Relaxed structures from a DFT study of (benzene)(1,3-cyclohexadiene)ruthenium adsorbed on diamond(100)-(2×1), with one H on each dimer atom

They can include metastable forms and reference structures, such as a clean host or a free molecule. Learned potentials proposed many of the starting structures, and made any amorphous part.

A slab (C140H46Ru), relaxed in r2SCAN+rVV10 with the first 64 atoms held:
187
Lattice="10.0616 0 0 0 10.0616 0 0 0 29" pbc="T T F"
H 0 0.053 5.001
H 2.515 0.054 5
H 5.031 0.055 5
H 7.546 0.054 5
H 0 2.539 5.028
H 2.516 2.54 5.028
H 5.031 2.541 5.029
H 7.546 2.54 5.028
H 0 5.085 5
H 2.516 5.085 5
H 5.031 5.085 5.001
H 7.546 5.085 5
H 0 7.57 5.028
H 2.517 7.57 5.029
H 5.031 7.57 5.028
H 7.545 7.57 5.029
C 0 0.473 6.012
C 2.515 0.473 6.011
C 5.031 0.474 6.012
C 7.546 0.473 6.011
C 0 2.096 6.029
C 2.515 2.097 6.029
C 5.031 2.097 6.03
C 7.546 2.097 6.029
C 0 5.504 6.012
C 2.515 5.504 6.012
C 5.031 5.504 6.012
C 7.546 5.504 6.012
C 0 7.127 6.03
C 2.516 7.127 6.03
C 5.031 7.127 6.029
C 7.546 7.127 6.03
C 1.258 0.11 6.818
C 3.773 0.11 6.818
C 6.288 0.11 6.818
C 8.804 0.11 6.818
C 1.258 2.446 6.843
C 3.773 2.446 6.844
C 6.289 2.446 6.844
C 8.804 2.446 6.843
C 1.258 5.141 6.818
C 3.773 5.141 6.819
C 6.288 5.141 6.819
C 8.804 5.141 6.818
C 1.258 7.477 6.843
C 3.774 7.477 6.843
C 6.288 7.477 6.843
C 8.804 7.477 6.843
C 1.258 3.808 7.638
C 3.773 3.808 7.638
C 6.289 3.808 7.638
C 8.804 3.808 7.638
C 1.258 8.839 7.638
C 3.773 8.839 7.638
C 6.288 8.839 7.638
C 8.804 8.839 7.638
C 1.258 1.258 7.823
C 3.773 1.258 7.823
C 6.288 1.258 7.823
C 8.804 1.258 7.823
C 1.258 6.289 7.823
C 3.773 6.289 7.824
C 6.288 6.289 7.824
C 8.804 6.289 7.823
C 0 3.808 8.563
C 2.515 3.808 8.563
C 5.031 3.808 8.563
C 7.546 3.808 8.563
C 0 8.84 8.563
C 2.515 8.839 8.563
C 5.031 8.839 8.563
C 7.546 8.839 8.563
C 0 1.261 8.675
C 2.515 1.261 8.675
C 5.031 1.261 8.675
C 7.546 1.261 8.675
C 0 6.292 8.675
C 2.515 6.292 8.675
C 5.03 6.292 8.675
C 7.546 6.292 8.675
C 0 2.555 9.457
C 2.515 2.556 9.457
C 5.031 2.556 9.457
C 7.546 2.555 9.457
C 0 7.587 9.456
C 2.515 7.587 9.457
C 5.03 7.587 9.457
C 7.546 7.587 9.457
C 0 0.008 9.569
C 2.515 0.008 9.569
C 5.031 0.008 9.569
C 7.546 0.008 9.569
C 0 5.039 9.568
C 2.515 5.039 9.569
C 5.03 5.039 9.569
C 7.546 5.039 9.568
C 1.257 2.558 10.308
C 3.773 2.558 10.309
C 6.289 2.558 10.308
C 8.804 2.558 10.308
C 1.257 7.589 10.308
C 3.773 7.589 10.308
C 6.289 7.589 10.308
C 8.804 7.589 10.308
C 1.257 0.009 10.494
C 3.773 0.009 10.494
C 6.288 0.009 10.494
C 8.804 0.009 10.494
C 1.257 5.04 10.494
C 3.773 5.039 10.495
C 6.289 5.039 10.493
C 8.804 5.04 10.494
C 1.258 1.371 11.289
C 3.773 1.371 11.29
C 6.288 1.371 11.289
C 8.804 1.371 11.29
C 1.258 3.706 11.312
C 3.772 3.707 11.314
C 6.288 3.707 11.312
C 8.804 3.707 11.313
C 1.257 6.402 11.288
C 3.772 6.402 11.289
C 6.288 6.402 11.287
C 8.804 6.402 11.289
C 1.257 8.738 11.313
C 3.772 8.738 11.313
C 6.288 8.738 11.313
C 8.804 8.738 11.314
C 0 1.721 12.103
C 2.515 1.722 12.102
C 5.031 1.722 12.103
C 7.546 1.721 12.103
C 0 3.344 12.12
C 2.514 3.343 12.12
C 5.032 3.345 12.119
C 7.546 3.344 12.118
C 0 6.752 12.103
C 2.514 6.753 12.102
C 5.031 6.752 12.101
C 7.546 6.752 12.1
C 0 8.375 12.12
C 2.515 8.375 12.119
C 5.03 8.374 12.119
C 7.546 8.375 12.12
H 0.001 1.281 13.106
H 2.515 1.282 13.106
H 5.03 1.28 13.105
H 7.546 1.281 13.106
H 0.002 3.764 13.131
H 2.51 3.756 13.131
H 5.039 3.766 13.128
H 7.543 3.763 13.131
H 0.002 6.311 13.106
H 2.506 6.316 13.103
H 5.034 6.307 13.101
H 7.548 6.309 13.102
H 0 8.793 13.132
H 2.515 8.793 13.131
H 5.028 8.796 13.131
H 7.547 8.794 13.132
H 3.762 5.146 14.345
H 6.052 7.232 14.904
H 4.598 2.943 15.234
H 1.343 4.787 15.237
H 7.516 5.238 15.164
C 3.494 4.879 15.364
H 1.99 6.39 15.537
C 4.031 3.639 15.844
C 2.116 5.335 15.798
C 6.208 6.807 15.888
C 7.036 5.673 16.033
Ru 4.987 5.242 16.873
H 4.915 8.248 16.894
C 5.551 7.381 17.013
C 3.884 3.46 17.249
C 7.156 5.05 17.3
C 1.948 5.128 17.309
H 7.749 4.15 17.408
H 1.101 4.461 17.522
H 4.336 2.623 17.77
H 1.722 6.076 17.803
C 3.22 4.55 17.902
C 5.726 6.784 18.283
C 6.532 5.63 18.434
H 3.255 4.547 18.99
H 5.195 7.18 19.139
H 6.619 5.157 19.404

A slab (C140H46Ru), relaxed in r2SCAN+rVV10 with the first 64 atoms held:
187
Lattice="10.0616 0 0 0 10.0616 0 0 0 29" pbc="T T F"
H 0 0.053 5.001
H 2.515 0.054 5
H 5.031 0.055 5
H 7.546 0.054 5
H 0 2.539 5.028
H 2.516 2.54 5.028
H 5.031 2.541 5.029
H 7.546 2.54 5.028
H 0 5.085 5
H 2.516 5.085 5
H 5.031 5.085 5.001
H 7.546 5.085 5
H 0 7.57 5.028
H 2.517 7.57 5.029
H 5.031 7.57 5.028
H 7.545 7.57 5.029
C 0 0.473 6.012
C 2.515 0.473 6.011
C 5.031 0.474 6.012
C 7.546 0.473 6.011
C 0 2.096 6.029
C 2.515 2.097 6.029
C 5.031 2.097 6.03
C 7.546 2.097 6.029
C 0 5.504 6.012
C 2.515 5.504 6.012
C 5.031 5.504 6.012
C 7.546 5.504 6.012
C 0 7.127 6.03
C 2.516 7.127 6.03
C 5.031 7.127 6.029
C 7.546 7.127 6.03
C 1.258 0.11 6.818
C 3.773 0.11 6.818
C 6.288 0.11 6.818
C 8.804 0.11 6.818
C 1.258 2.446 6.843
C 3.773 2.446 6.844
C 6.289 2.446 6.844
C 8.804 2.446 6.843
C 1.258 5.141 6.818
C 3.773 5.141 6.819
C 6.288 5.141 6.819
C 8.804 5.141 6.818
C 1.258 7.477 6.843
C 3.774 7.477 6.843
C 6.288 7.477 6.843
C 8.804 7.477 6.843
C 1.258 3.808 7.638
C 3.773 3.808 7.638
C 6.289 3.808 7.638
C 8.804 3.808 7.638
C 1.258 8.839 7.638
C 3.773 8.839 7.638
C 6.288 8.839 7.638
C 8.804 8.839 7.638
C 1.258 1.258 7.823
C 3.773 1.258 7.823
C 6.288 1.258 7.823
C 8.804 1.258 7.823
C 1.258 6.289 7.823
C 3.773 6.289 7.824
C 6.288 6.289 7.824
C 8.804 6.289 7.823
C 0 3.809 8.563
C 2.515 3.809 8.563
C 5.031 3.809 8.563
C 7.546 3.809 8.563
C 0 8.839 8.563
C 2.515 8.839 8.563
C 5.031 8.839 8.563
C 7.546 8.839 8.563
C 0 1.261 8.675
C 2.515 1.261 8.675
C 5.031 1.261 8.675
C 7.546 1.261 8.675
C 0 6.292 8.675
C 2.515 6.292 8.675
C 5.031 6.292 8.675
C 7.546 6.292 8.675
C 0 2.556 9.456
C 2.515 2.556 9.457
C 5.031 2.556 9.456
C 7.546 2.556 9.456
C 0 7.587 9.456
C 2.515 7.587 9.457
C 5.031 7.587 9.457
C 7.546 7.587 9.457
C 0 0.008 9.568
C 2.515 0.008 9.568
C 5.031 0.008 9.568
C 7.546 0.008 9.568
C 0 5.039 9.569
C 2.515 5.039 9.569
C 5.031 5.039 9.569
C 7.546 5.039 9.569
C 1.257 2.558 10.308
C 3.774 2.558 10.308
C 6.288 2.558 10.308
C 8.804 2.558 10.308
C 1.258 7.589 10.308
C 3.773 7.589 10.308
C 6.288 7.589 10.309
C 8.803 7.589 10.307
C 1.258 0.008 10.493
C 3.773 0.008 10.493
C 6.288 0.009 10.494
C 8.804 0.008 10.493
C 1.258 5.04 10.495
C 3.773 5.04 10.495
C 6.288 5.04 10.495
C 8.804 5.04 10.494
C 1.258 1.37 11.287
C 3.774 1.371 11.287
C 6.289 1.371 11.289
C 8.803 1.37 11.287
C 1.257 3.706 11.315
C 3.773 3.706 11.313
C 6.289 3.707 11.313
C 8.804 3.707 11.313
C 1.258 6.402 11.289
C 3.773 6.402 11.289
C 6.289 6.402 11.29
C 8.804 6.403 11.288
C 1.258 8.738 11.313
C 3.773 8.738 11.313
C 6.288 8.738 11.314
C 8.804 8.738 11.313
C -0.001 1.719 12.1
C 2.516 1.718 12.1
C 5.031 1.72 12.102
C 7.546 1.721 12.102
C -0.001 3.342 12.121
C 2.516 3.343 12.121
C 5.031 3.344 12.12
C 7.546 3.344 12.12
C 2.516 6.753 12.102
C 5.03 6.752 12.103
C 7.547 6.752 12.103
C 10.06 6.753 12.101
C 0 8.375 12.119
C 2.515 8.375 12.12
C 5.031 8.375 12.12
C 7.546 8.375 12.12
H 2.521 1.265 13.095
H 5.031 1.274 13.103
H 7.547 1.279 13.104
H 10.055 1.27 13.099
H 2.517 3.763 13.132
H 5.032 3.768 13.13
H 7.548 3.764 13.131
H 10.057 3.759 13.134
H 2.519 6.316 13.104
H 5.029 6.311 13.105
H 7.55 6.312 13.106
H 10.054 6.317 13.102
H 0.001 8.792 13.132
H 2.514 8.791 13.133
H 5.03 8.794 13.132
H 7.547 8.793 13.132
H 1.239 5.14 14.405
H 1.286 2.029 14.798
H 3.719 2.524 14.863
H 9.686 6.923 15.427
H 9.105 5.27 15.516
C 1.175 5.426 15.452
H 3.276 6.182 15.466
C 1.781 2.148 15.754
C 3.163 2.439 15.788
C 9.882 5.945 15.889
C 2.372 5.968 16.027
H 10.023 1.854 16.916
Ru 2.019 4.043 16.866
C 1.02 2.07 16.95
C 3.79 2.72 17.029
H 4.838 2.991 17.057
C 9.828 6.042 17.419
C 2.325 6.071 17.446
H 9.585 7.065 17.738
H 9.037 5.401 17.817
C 1.092 5.614 18.018
H 3.192 6.365 18.027
C 1.674 2.301 18.188
C 3.054 2.599 18.236
H 1.098 2.292 19.105
H 1.086 5.497 19.101
H 3.529 2.808 19.186

A slab (C140H46Ru), relaxed in r2SCAN+rVV10 with the first 64 atoms held:
187
Lattice="10.0616 0 0 0 10.0616 0 0 0 29" pbc="T T F"
H 0 0.053 5.001
H 2.515 0.054 5
H 5.031 0.055 5
H 7.546 0.054 5
H 0 2.539 5.028
H 2.516 2.54 5.028
H 5.031 2.541 5.029
H 7.546 2.54 5.028
H 0 5.085 5
H 2.516 5.085 5
H 5.031 5.085 5.001
H 7.546 5.085 5
H 0 7.57 5.028
H 2.517 7.57 5.029
H 5.031 7.57 5.028
H 7.545 7.57 5.029
C 0 0.473 6.012
C 2.515 0.473 6.011
C 5.031 0.474 6.012
C 7.546 0.473 6.011
C 0 2.096 6.029
C 2.515 2.097 6.029
C 5.031 2.097 6.03
C 7.546 2.097 6.029
C 0 5.504 6.012
C 2.515 5.504 6.012
C 5.031 5.504 6.012
C 7.546 5.504 6.012
C 0 7.127 6.03
C 2.516 7.127 6.03
C 5.031 7.127 6.029
C 7.546 7.127 6.03
C 1.258 0.11 6.818
C 3.773 0.11 6.818
C 6.288 0.11 6.818
C 8.804 0.11 6.818
C 1.258 2.446 6.843
C 3.773 2.446 6.844
C 6.289 2.446 6.844
C 8.804 2.446 6.843
C 1.258 5.141 6.818
C 3.773 5.141 6.819
C 6.288 5.141 6.819
C 8.804 5.141 6.818
C 1.258 7.477 6.843
C 3.774 7.477 6.843
C 6.288 7.477 6.843
C 8.804 7.477 6.843
C 1.258 3.808 7.638
C 3.773 3.808 7.638
C 6.289 3.808 7.638
C 8.804 3.808 7.638
C 1.258 8.839 7.638
C 3.773 8.839 7.638
C 6.288 8.839 7.638
C 8.804 8.839 7.638
C 1.258 1.258 7.823
C 3.773 1.258 7.823
C 6.288 1.258 7.823
C 8.804 1.258 7.823
C 1.258 6.289 7.823
C 3.773 6.289 7.824
C 6.288 6.289 7.824
C 8.804 6.289 7.823
C 0 3.809 8.563
C 2.515 3.808 8.563
C 5.031 3.808 8.563
C 7.546 3.809 8.563
C 0 8.839 8.563
C 2.515 8.839 8.563
C 5.031 8.839 8.564
C 7.546 8.839 8.563
C 0 1.261 8.674
C 2.515 1.261 8.675
C 5.031 1.261 8.675
C 7.546 1.261 8.675
C 0 6.292 8.674
C 2.515 6.292 8.675
C 5.031 6.292 8.675
C 7.546 6.292 8.675
C 0 2.556 9.456
C 2.515 2.556 9.457
C 5.031 2.555 9.457
C 7.546 2.556 9.457
C 0 7.586 9.456
C 2.515 7.586 9.457
C 5.031 7.587 9.457
C 7.546 7.587 9.457
C 0 0.008 9.568
C 2.515 0.008 9.569
C 5.031 0.008 9.569
C 7.546 0.008 9.569
C 0 5.039 9.568
C 2.515 5.039 9.569
C 5.031 5.039 9.569
C 7.546 5.039 9.569
C 1.257 2.558 10.307
C 3.773 2.558 10.309
C 6.288 2.558 10.309
C 8.805 2.558 10.307
C 1.257 7.589 10.307
C 3.773 7.589 10.309
C 6.288 7.589 10.309
C 8.804 7.589 10.308
C 1.258 0.009 10.494
C 3.773 0.009 10.495
C 6.288 0.009 10.495
C 8.804 0.009 10.494
C 1.257 5.04 10.494
C 3.773 5.04 10.494
C 6.289 5.04 10.494
C 8.804 5.04 10.494
C 1.257 1.371 11.288
C 3.773 1.371 11.29
C 6.289 1.371 11.291
C 8.805 1.372 11.287
C 1.257 3.707 11.313
C 3.773 3.707 11.313
C 6.289 3.707 11.313
C 8.805 3.707 11.312
C 1.257 6.401 11.289
C 3.773 6.401 11.289
C 6.289 6.401 11.289
C 8.804 6.401 11.289
C 1.257 8.737 11.312
C 3.773 8.737 11.314
C 6.289 8.738 11.315
C 8.804 8.737 11.312
C 0 1.721 12.102
C 2.514 1.722 12.1
C 5.03 1.722 12.105
C 7.549 1.722 12.101
C 0 3.344 12.119
C 2.515 3.345 12.118
C 5.031 3.345 12.12
C 7.547 3.344 12.118
C 0 6.752 12.102
C 2.515 6.751 12.101
C 5.031 6.751 12.103
C 7.547 6.752 12.102
C 0 8.375 12.119
C 2.514 8.372 12.117
C 5.03 8.373 12.121
C 7.548 8.374 12.12
H 2.507 1.283 13.102
H 5.027 1.287 13.11
H 7.558 1.284 13.101
H 10.059 1.28 13.105
H 2.514 3.766 13.13
H 5.03 3.765 13.132
H 7.55 3.764 13.13
H 10.06 3.763 13.131
H -0.001 6.312 13.105
H 2.514 6.311 13.104
H 5.031 6.31 13.105
H 7.547 6.312 13.105
H -0.001 8.794 13.131
H 2.504 8.785 13.13
H 5.03 8.789 13.135
H 7.555 8.789 13.131
H 6.388 0.011 14.412
H 3.332 9.984 14.593
H 6.512 2.449 15.041
C 6.703 0.259 15.422
H 2.934 2.253 15.374
H 8.707 9.533 15.486
C 3.351 0.144 15.651
C 6.711 1.654 15.753
H 7.45 8.357 15.824
C 7.748 9.394 16.008
C 3.14 1.47 16.094
H 3.789 8.151 16.227
C 3.622 9.16 16.581
Ru 5.125 0.721 16.814
C 6.862 1.907 17.147
C 3.26 1.774 17.471
C 7.9 9.66 17.511
H 6.784 2.908 17.558
H 3.141 2.793 17.817
H 8.939 9.915 17.76
C 6.975 0.721 17.941
C 3.734 9.463 17.949
H 7.659 8.761 18.085
C 3.579 0.747 18.391
H 3.994 8.688 18.658
H 6.899 0.858 19.018
H 3.723 0.985 19.437

A slab (C140H46Ru), relaxed in r2SCAN+rVV10 with the first 64 atoms held:
187
Lattice="10.0616 0 0 0 10.0616 0 0 0 29" pbc="T T F"
H 0 0.053 5.001
H 2.515 0.054 5
H 5.031 0.055 5
H 7.546 0.054 5
H 0 2.539 5.028
H 2.516 2.54 5.028
H 5.031 2.541 5.029
H 7.546 2.54 5.028
H 0 5.085 5
H 2.516 5.085 5
H 5.031 5.085 5.001
H 7.546 5.085 5
H 0 7.57 5.028
H 2.517 7.57 5.029
H 5.031 7.57 5.028
H 7.545 7.57 5.029
C 0 0.473 6.012
C 2.515 0.473 6.011
C 5.031 0.474 6.012
C 7.546 0.473 6.011
C 0 2.096 6.029
C 2.515 2.097 6.029
C 5.031 2.097 6.03
C 7.546 2.097 6.029
C 0 5.504 6.012
C 2.515 5.504 6.012
C 5.031 5.504 6.012
C 7.546 5.504 6.012
C 0 7.127 6.03
C 2.516 7.127 6.03
C 5.031 7.127 6.029
C 7.546 7.127 6.03
C 1.258 0.11 6.818
C 3.773 0.11 6.818
C 6.288 0.11 6.818
C 8.804 0.11 6.818
C 1.258 2.446 6.843
C 3.773 2.446 6.844
C 6.289 2.446 6.844
C 8.804 2.446 6.843
C 1.258 5.141 6.818
C 3.773 5.141 6.819
C 6.288 5.141 6.819
C 8.804 5.141 6.818
C 1.258 7.477 6.843
C 3.774 7.477 6.843
C 6.288 7.477 6.843
C 8.804 7.477 6.843
C 1.258 3.808 7.638
C 3.773 3.808 7.638
C 6.289 3.808 7.638
C 8.804 3.808 7.638
C 1.258 8.839 7.638
C 3.773 8.839 7.638
C 6.288 8.839 7.638
C 8.804 8.839 7.638
C 1.258 1.258 7.823
C 3.773 1.258 7.823
C 6.288 1.258 7.823
C 8.804 1.258 7.823
C 1.258 6.289 7.823
C 3.773 6.289 7.824
C 6.288 6.289 7.824
C 8.804 6.289 7.823
C 0 3.809 8.563
C 2.515 3.809 8.563
C 5.031 3.808 8.563
C 7.546 3.809 8.563
C 0 8.839 8.563
C 2.515 8.839 8.563
C 5.031 8.84 8.563
C 7.546 8.839 8.563
C 0 1.261 8.675
C 2.515 1.261 8.675
C 5.031 1.261 8.675
C 7.546 1.261 8.675
C 0 6.292 8.675
C 2.515 6.292 8.675
C 5.031 6.292 8.675
C 7.546 6.292 8.675
C 0 2.556 9.456
C 2.515 2.556 9.456
C 5.031 2.556 9.456
C 7.546 2.556 9.456
C 0 7.587 9.456
C 2.515 7.587 9.457
C 5.031 7.587 9.457
C 7.546 7.587 9.456
C 0 0.008 9.568
C 2.515 0.008 9.569
C 5.031 0.008 9.569
C 7.546 0.008 9.568
C 0 5.039 9.568
C 2.515 5.039 9.569
C 5.031 5.039 9.568
C 7.546 5.039 9.568
C 1.258 2.558 10.308
C 3.773 2.558 10.307
C 6.288 2.558 10.307
C 8.805 2.559 10.307
C 1.258 7.589 10.308
C 3.773 7.589 10.308
C 6.288 7.589 10.308
C 8.804 7.589 10.307
C 1.258 0.009 10.494
C 3.773 0.009 10.494
C 6.288 0.009 10.494
C 8.804 0.009 10.493
C 1.258 5.039 10.494
C 3.773 5.039 10.494
C 6.288 5.039 10.493
C 8.804 5.039 10.493
C 1.258 1.371 11.289
C 3.773 1.372 11.288
C 6.288 1.371 11.288
C 8.804 1.372 11.287
C 1.258 3.707 11.314
C 3.773 3.707 11.313
C 6.289 3.707 11.313
C 8.804 3.707 11.313
C 1.258 6.402 11.289
C 3.773 6.401 11.288
C 6.288 6.401 11.287
C 8.804 6.401 11.287
C 1.258 8.738 11.313
C 3.773 8.738 11.313
C 6.288 8.737 11.314
C 8.804 8.738 11.313
C 0 1.721 12.102
C 2.516 1.721 12.103
C 5.03 1.722 12.101
C 7.547 1.722 12.1
C 0 3.344 12.12
C 2.516 3.344 12.12
C 5.031 3.343 12.119
C 7.546 3.344 12.119
C 0 6.752 12.102
C 2.515 6.752 12.102
C 5.031 6.751 12.101
C 7.546 6.75 12.1
C 0 8.376 12.119
C 2.515 8.375 12.12
C 5.03 8.374 12.121
C 7.547 8.374 12.12
H -0.001 1.278 13.104
H 2.518 1.281 13.106
H 5.025 1.284 13.103
H 7.549 1.285 13.1
H 2.516 3.762 13.132
H 5.032 3.761 13.132
H 7.546 3.759 13.133
H 10.061 3.762 13.132
H 0.002 6.304 13.102
H 2.515 6.31 13.105
H 5.028 6.304 13.101
H 7.548 6.297 13.097
H 0.002 8.802 13.129
H 2.516 8.795 13.131
H 5.027 8.791 13.133
H 7.548 8.794 13.131
H 6.336 0.079 14.422
H 8.802 7.532 14.723
H 6.382 7.025 14.98
H 8.459 1.169 15.251
C 6.369 0.407 15.458
H 4.817 1.902 15.514
H 4.252 0.254 15.721
C 8.363 7.492 15.712
C 7.61 0.974 15.899
C 6.99 7.195 15.861
C 5.057 0.942 15.996
H 0.117 8.107 16.733
C 9.136 7.834 16.85
Ru 7.348 9.146 16.841
C 6.383 7.178 17.144
C 7.692 1.134 17.311
H 5.33 6.959 17.252
C 5.142 1.099 17.519
H 8.607 1.454 17.797
H 4.923 2.132 17.82
H 4.394 0.472 18.011
C 6.52 0.697 18.011
C 8.557 7.773 18.143
C 7.184 7.472 18.28
H 9.143 8.028 19.016
H 6.611 0.622 19.093
H 6.725 7.507 19.26
